Relaxed surfaces of Pt2Ni3 (P4mm)

Miller indices refer to the conventional cell with roughly a = 3.7 Å, c = 18.3 Å. A slab's termination, or an adsorbate's site, needn't be the most stable one. Unless it was free, the lattice is the bulk crystal's, which may come from another functional.

A (001) slab (24 Ni and 16 Pt atoms, net moment 26.3 μB), relaxed in r2SCAN with the first 20 atoms held:
40
Lattice="5.2757 0 0 0 5.2757 0 0 0 30.2959" pbc="T T F"
Pt 1.673 0.965 5.822
Pt 4.311 1.673 5.822
Pt 0.965 3.603 5.822
Pt 3.603 4.311 5.822
Pt 0 0 7.852
Pt 2.638 2.638 7.852
Ni 2.638 0 7.984
Ni 0 2.638 7.984
Ni 1.319 1.319 9.607
Ni 3.957 1.319 9.607
Ni 1.319 3.957 9.607
Ni 3.957 3.957 9.607
Pt 0 0 11.36
Ni 2.638 0 11.355
Ni 0 2.638 11.355
Pt 2.638 2.638 11.36
Ni 1.319 1.319 13.115
Ni 3.957 1.319 13.115
Ni 1.319 3.957 13.115
Ni 3.957 3.957 13.115
Pt 0 0 14.863
Ni 2.638 0 14.859
Ni 0 2.638 14.859
Pt 2.638 2.638 14.863
Ni 1.319 1.319 16.611
Ni 3.957 1.319 16.611
Ni 1.319 3.957 16.611
Ni 3.957 3.957 16.611
Pt 0 0 18.369
Ni 2.638 0 18.372
Ni 0 2.638 18.372
Pt 2.638 2.638 18.369
Ni 1.319 1.318 20.124
Ni 3.957 1.319 20.124
Ni 1.318 3.956 20.124
Ni 3.956 3.957 20.124
Pt 0 0 21.918
Pt 2.638 0 21.901
Pt 0 2.638 21.901
Pt 2.638 2.638 21.918

A (001) slab with H2O added as an adsorbate (2 H, 48 Ni, 1 O and 32 Pt atoms, net moment 52.5 μB), relaxed in r2SCAN with the first 40 atoms held:
83
Lattice="5.2757 5.2757 0 -5.2757 5.2757 0 0 0 30.2959" pbc="T T F"
Pt 0 0 5.878
Pt -2.638 2.638 5.878
Pt 0 2.638 5.894
Pt 2.638 2.638 5.878
Pt -2.638 5.276 5.894
Pt 0 5.276 5.878
Pt 2.638 5.276 5.894
Pt 0 7.914 5.894
Ni -1.318 1.319 7.671
Ni 1.319 1.318 7.671
Ni -3.957 3.956 7.671
Ni -1.319 3.957 7.671
Ni 1.318 3.956 7.671
Ni 3.956 3.957 7.671
Ni -1.318 6.595 7.671
Ni 1.319 6.594 7.671
Pt 0 0 9.426
Pt -2.638 2.638 9.426
Ni 0 2.638 9.423
Pt 2.638 2.638 9.426
Ni -2.638 5.276 9.423
Pt 0 5.276 9.426
Ni 2.638 5.276 9.423
Ni 0 7.914 9.423
Ni -1.319 1.319 11.184
Ni 1.319 1.319 11.184
Ni -3.957 3.957 11.184
Ni -1.319 3.957 11.184
Ni 1.319 3.957 11.184
Ni 3.957 3.957 11.184
Ni -1.319 6.595 11.184
Ni 1.319 6.595 11.184
Pt 0 0 12.933
Pt -2.638 2.638 12.933
Ni 0 2.638 12.935
Pt 2.638 2.638 12.933
Ni -2.638 5.276 12.935
Pt 0 5.276 12.933
Ni 2.638 5.276 12.935
Ni 0 7.914 12.935
Ni -1.314 1.326 14.681
Ni 1.322 1.327 14.682
Ni -1.322 3.949 14.682
Ni 1.313 3.948 14.682
Ni -1.315 6.603 14.682
Ni 1.314 6.593 14.68
Ni -1.314 9.232 14.681
Ni 1.316 9.225 14.683
Pt 0.002 0.002 16.434
Ni -2.639 5.275 16.402
Pt -0.002 5.274 16.433
Ni 2.639 5.275 16.403
Ni 0 2.638 16.459
Pt 2.639 2.64 16.451
Ni 0 7.913 16.454
Pt 2.637 7.91 16.45
Ni -1.302 1.315 18.201
Ni -1.361 3.965 18.191
Ni 1.304 3.96 18.197
Ni 3.955 3.996 18.193
Ni -3.918 6.587 18.193
Ni -1.318 6.612 18.195
Ni 1.325 6.552 18.194
Ni 1.318 9.214 18.193
Ni -0.006 2.629 19.846
Ni -2.636 5.281 19.808
Ni 2.644 5.277 19.817
Ni 0.013 7.923 19.871
Pt 2.665 2.683 19.963
Pt -5.222 5.283 19.973
Pt -0.044 5.252 19.963
Pt 2.603 7.877 19.969
Pt -0.986 1.671 21.996
Pt 0.948 3.588 21.998
Pt -1.695 4.301 21.979
Pt 3.57 4.319 22.006
Pt 1.649 6.221 21.989
Pt -3.598 6.256 21.99
Pt -0.977 6.931 21.997
Pt 0.915 8.885 22.042
H -3.362 4.38 24.529
H 1.979 8.13 24.522
O 1.355 8.867 24.511

A (001) slab with H2O added as an adsorbate (2 H, 48 Ni, 1 O and 32 Pt atoms, net moment 52.5 μB), relaxed in r2SCAN with the first 40 atoms held:
83
Lattice="5.2757 5.2757 0 -5.2757 5.2757 0 0 0 30.2959" pbc="T T F"
Pt -0.965 1.673 5.822
Pt 0.965 3.603 5.822
Pt -1.673 4.311 5.822
Pt 3.603 4.311 5.822
Pt -3.603 6.24 5.822
Pt 1.673 6.24 5.822
Pt -0.965 6.949 5.822
Pt 0.965 8.878 5.822
Pt 0 0 7.852
Pt -2.638 2.638 7.852
Pt 2.638 2.638 7.852
Pt 0 5.276 7.852
Ni 0 2.638 7.984
Ni -2.638 5.276 7.984
Ni 2.638 5.276 7.984
Ni 0 7.914 7.984
Ni -1.319 1.319 9.607
Ni 1.319 1.319 9.607
Ni -3.957 3.957 9.607
Ni -1.319 3.957 9.607
Ni 1.319 3.957 9.607
Ni 3.957 3.957 9.607
Ni -1.319 6.595 9.607
Ni 1.319 6.595 9.607
Pt 0 0 11.36
Pt -2.638 2.638 11.36
Ni 0 2.638 11.355
Pt 2.638 2.638 11.36
Ni -2.638 5.276 11.355
Pt 0 5.276 11.36
Ni 2.638 5.276 11.355
Ni 0 7.914 11.355
Ni -1.319 1.319 13.115
Ni 1.319 1.319 13.115
Ni -3.957 3.957 13.115
Ni -1.319 3.957 13.115
Ni 1.319 3.957 13.115
Ni 3.957 3.957 13.115
Ni -1.319 6.595 13.115
Ni 1.319 6.595 13.115
Ni 0 2.638 14.857
Ni -2.639 5.276 14.861
Pt 0 5.276 14.867
Ni 2.637 5.275 14.861
Pt 5.274 5.276 14.866
Pt -2.634 7.913 14.862
Ni 0 7.914 14.86
Pt 2.634 7.914 14.863
Ni -1.32 1.321 16.613
Ni 1.32 1.322 16.612
Ni -3.95 3.962 16.617
Ni -1.322 3.956 16.613
Ni 1.319 3.953 16.612
Ni 3.952 3.958 16.618
Ni -1.323 6.595 16.618
Ni 1.327 6.588 16.617
Ni 0.005 2.638 18.349
Pt -2.629 2.638 18.376
Pt 2.63 2.638 18.379
Ni -2.638 5.275 18.388
Pt 0 5.282 18.369
Ni 2.638 5.277 18.389
Ni 0.002 7.914 18.373
Pt 0 10.546 18.369
Ni -1.291 1.348 20.145
Ni 1.299 1.331 20.139
Ni -1.292 3.93 20.145
Ni 1.298 3.944 20.139
Ni -3.944 3.96 20.122
Ni 3.947 3.967 20.119
Ni -1.328 6.586 20.119
Ni 1.333 6.591 20.122
Pt -2.649 5.277 21.924
Pt -0.011 5.289 21.93
Pt 2.627 5.275 21.923
Pt -2.627 7.914 21.905
Pt -0.009 7.914 21.88
Pt 2.612 7.914 21.923
Pt -0.011 10.539 21.93
Pt -0.015 2.639 21.97
H 1.015 1.889 24.489
O 0.416 2.647 24.459
H 0.998 3.419 24.486

A (001) slab with NH3 added as an adsorbate (3 H, 1 N, 48 Ni and 32 Pt atoms, net moment 52.2 μB), relaxed in r2SCAN with the first 40 atoms held:
84
Lattice="5.2757 5.2757 0 -5.2757 5.2757 0 0 0 30.2959" pbc="T T F"
Pt 0 0 5.878
Pt -2.638 2.638 5.878
Pt 0 2.638 5.894
Pt 2.638 2.638 5.878
Pt -2.638 5.276 5.894
Pt 0 5.276 5.878
Pt 2.638 5.276 5.894
Pt 0 7.914 5.894
Ni -1.318 1.319 7.671
Ni 1.319 1.318 7.671
Ni -3.957 3.956 7.671
Ni -1.319 3.957 7.671
Ni 1.318 3.956 7.671
Ni 3.956 3.957 7.671
Ni -1.318 6.595 7.671
Ni 1.319 6.594 7.671
Pt 0 0 9.426
Pt -2.638 2.638 9.426
Ni 0 2.638 9.423
Pt 2.638 2.638 9.426
Ni -2.638 5.276 9.423
Pt 0 5.276 9.426
Ni 2.638 5.276 9.423
Ni 0 7.914 9.423
Ni -1.319 1.319 11.184
Ni 1.319 1.319 11.184
Ni -3.957 3.957 11.184
Ni -1.319 3.957 11.184
Ni 1.319 3.957 11.184
Ni 3.957 3.957 11.184
Ni -1.319 6.595 11.184
Ni 1.319 6.595 11.184
Pt 0 0 12.933
Pt -2.638 2.638 12.933
Ni 0 2.638 12.935
Pt 2.638 2.638 12.933
Ni -2.638 5.276 12.935
Pt 0 5.276 12.933
Ni 2.638 5.276 12.935
Ni 0 7.914 12.935
Ni -1.317 1.327 14.681
Ni 1.313 1.322 14.681
Ni 1.313 3.946 14.682
Ni -1.314 3.957 14.682
Ni 3.951 3.951 14.681
Ni -1.313 6.6 14.682
Ni 1.322 6.599 14.682
Ni 1.317 9.228 14.685
Ni -2.64 5.274 16.403
Pt 0.004 5.276 16.436
Ni 2.638 5.277 16.409
Pt 5.271 5.275 16.432
Pt -2.638 2.639 16.451
Ni -0.002 2.637 16.458
Pt 2.638 2.637 16.451
Ni -0.002 7.913 16.453
Ni -1.315 1.34 18.198
Ni 1.317 3.939 18.198
Ni -1.328 3.993 18.196
Ni 3.92 3.966 18.196
Ni -3.954 6.558 18.19
Ni -1.308 6.584 18.19
Ni 1.357 6.591 18.195
Ni 1.298 9.235 18.191
Ni -0.018 2.626 19.847
Ni -2.633 5.278 19.812
Ni 2.643 5.282 19.81
Ni 0.012 7.929 19.87
Pt -2.655 2.693 19.976
Pt 0.047 5.299 19.962
Pt -2.657 7.872 19.957
Pt -0.029 10.509 19.977
Pt -0.965 1.652 22
Pt 0.96 3.581 21.997
Pt -1.635 4.314 21.987
Pt 3.583 4.283 21.983
Pt -3.604 6.227 21.979
Pt 1.685 6.199 22.009
Pt -0.981 6.928 21.99
Pt 0.991 8.835 22.08
N 0.947 9.017 24.256
H 0.487 9.883 24.513
H -3.379 3.743 24.609
H 0.435 8.23 24.636

A (001) slab with NH3 added as an adsorbate (3 H, 1 N, 48 Ni and 32 Pt atoms, net moment 52.2 μB), relaxed in r2SCAN with the first 40 atoms held:
84
Lattice="5.2757 5.2757 0 -5.2757 5.2757 0 0 0 30.2959" pbc="T T F"
Pt -0.965 1.673 5.822
Pt 0.965 3.603 5.822
Pt -1.673 4.311 5.822
Pt 3.603 4.311 5.822
Pt -3.603 6.24 5.822
Pt 1.673 6.24 5.822
Pt -0.965 6.949 5.822
Pt 0.965 8.878 5.822
Pt 0 0 7.852
Pt -2.638 2.638 7.852
Pt 2.638 2.638 7.852
Pt 0 5.276 7.852
Ni 0 2.638 7.984
Ni -2.638 5.276 7.984
Ni 2.638 5.276 7.984
Ni 0 7.914 7.984
Ni -1.319 1.319 9.607
Ni 1.319 1.319 9.607
Ni -3.957 3.957 9.607
Ni -1.319 3.957 9.607
Ni 1.319 3.957 9.607
Ni 3.957 3.957 9.607
Ni -1.319 6.595 9.607
Ni 1.319 6.595 9.607
Pt 0 0 11.36
Pt -2.638 2.638 11.36
Ni 0 2.638 11.355
Pt 2.638 2.638 11.36
Ni -2.638 5.276 11.355
Pt 0 5.276 11.36
Ni 2.638 5.276 11.355
Ni 0 7.914 11.355
Ni -1.319 1.319 13.115
Ni 1.319 1.319 13.115
Ni -3.957 3.957 13.115
Ni -1.319 3.957 13.115
Ni 1.319 3.957 13.115
Ni 3.957 3.957 13.115
Ni -1.319 6.595 13.115
Ni 1.319 6.595 13.115
Pt -2.64 2.639 14.865
Ni 0 2.638 14.862
Ni -2.638 5.276 14.861
Pt 0.001 5.278 14.865
Ni 2.638 5.276 14.861
Pt -2.636 7.912 14.865
Ni 0 7.914 14.86
Pt 0 10.55 14.865
Ni -1.313 1.322 16.612
Ni 1.316 1.321 16.612
Ni -1.315 3.954 16.612
Ni 1.313 3.954 16.612
Ni -1.315 6.597 16.619
Ni 1.315 6.595 16.619
Ni -1.315 9.232 16.619
Ni 1.314 9.23 16.619
Ni -2.638 5.277 18.349
Ni 2.638 5.275 18.348
Pt 0.001 0.008 18.38
Pt -2.631 2.638 18.37
Ni -0.001 2.638 18.396
Pt 2.631 2.638 18.371
Pt 0 5.268 18.38
Ni 0 7.914 18.392
Ni -3.949 3.965 20.115
Ni 3.949 3.966 20.115
Ni -1.326 6.586 20.115
Ni 1.328 6.586 20.114
Ni -1.295 1.345 20.152
Ni 1.29 1.349 20.153
Ni -1.296 3.932 20.151
Ni 1.292 3.928 20.152
Pt -2.636 5.275 21.883
Pt 0.001 5.3 21.913
Pt 2.639 5.275 21.883
Pt -2.614 7.914 21.922
Pt 0.001 7.914 21.909
Pt 2.616 7.913 21.919
Pt 0.001 10.528 21.914
Pt 0.004 2.637 22.081
N -0.065 2.656 24.236
H -0.612 3.453 24.539
H -0.498 1.799 24.562
H 0.878 2.726 24.6
